Crystal record: Ti5Ir3 (Im-3m)

Ti5Ir3 was modelled from Ti5Rh3 (Im-3m; itself a constructed crystal) by replacing Rh by Ir.

Our DFT code relaxed the cell in r2SCAN, with our DFT code's soft PAW datasets, plane waves to 500 eV, Gaussian smearing of 0.1 eV. A copy was also relaxed with the hybrid HSE06 (our DFT code), PBEsol (our DFT code) and the machine-learned potential PET-OMat-S.

Computing times, on virtual CPUs of a shared AMD EPYC server
Method | k-points | One run
r2SCAN (our DFT code) | 9×9×9 | 27 s on 1 CPU
PBEsol (our DFT code) | 9×9×9 | 18 s on 1 CPU
mBEEF (VASP) | 9×9×9 | not given
r2SCAN (our DFT code, second run) | 9×9×9 | 22 s on 1 CPU
HSE06 (our DFT code) | 7×7×7 | 34 s on 6 CPUs
HSE12s (our DFT code) | 7×7×7 | 45 s on 6 CPUs
PET-OMat-S | n/a | under 1 s on 1 CPU
One run is the wall time to compute the 8-atom cell from scratch, at fixed geometry with those k-points, plus any analysis of its bands, orbitals and charges, which differs between methods.

HSE06 tends to make a metal's bands too wide and its moments too large, so a GGA is often nearer to measurement. The density of states is a broadened average over interpolated bands, and can be 20% or more from the value at the Fermi level itself.

data_Ti5Ir3
_symmetry_space_group_name_H-M 'Im-3m'
_symmetry_Int_Tables_number 229
_cell_length_a 6.212
_cell_length_b 6.212
_cell_length_c 6.212
_cell_angle_alpha 90
_cell_angle_beta 90
_cell_angle_gamma 90
loop_
_atom_site_label
_atom_site_fract_x
_atom_site_fract_y
_atom_site_fract_z
Ti1 0 0 0
Ti2 0.25 0.25 0.25
Ir1 0 0 0.5

Property | r2SCAN | HSE06 | PBEsol | PET-OMat-S
Formation energy (eV/atom) | −0.801 | −0.836 | −0.744 | −0.764
Volume per atom (Å³) | 14.98 | 14.81 | 14.68 | 15.24
Bulk modulus (GPa) | 210 | 219 | 214 | 189
Density of states at E_F (states/eV per atom) | 0.92 | 0.67 | 0.92 | n/a
Shear modulus (GPa) | 59 | 73 | 63 | 72
Debye temperature from elasticity (K) | 312 | 345 | 321 | 343
Highest phonon at Γ (cm⁻¹) | n/a | 307 | 305 | 286

It has no band gap in r2SCAN, and the states at the Fermi level are mainly Ti d and Ir d. It has none in HSE06 or HSE12s either.

At 0 K, PBEsol finds no imaginary vibration at the zone centre.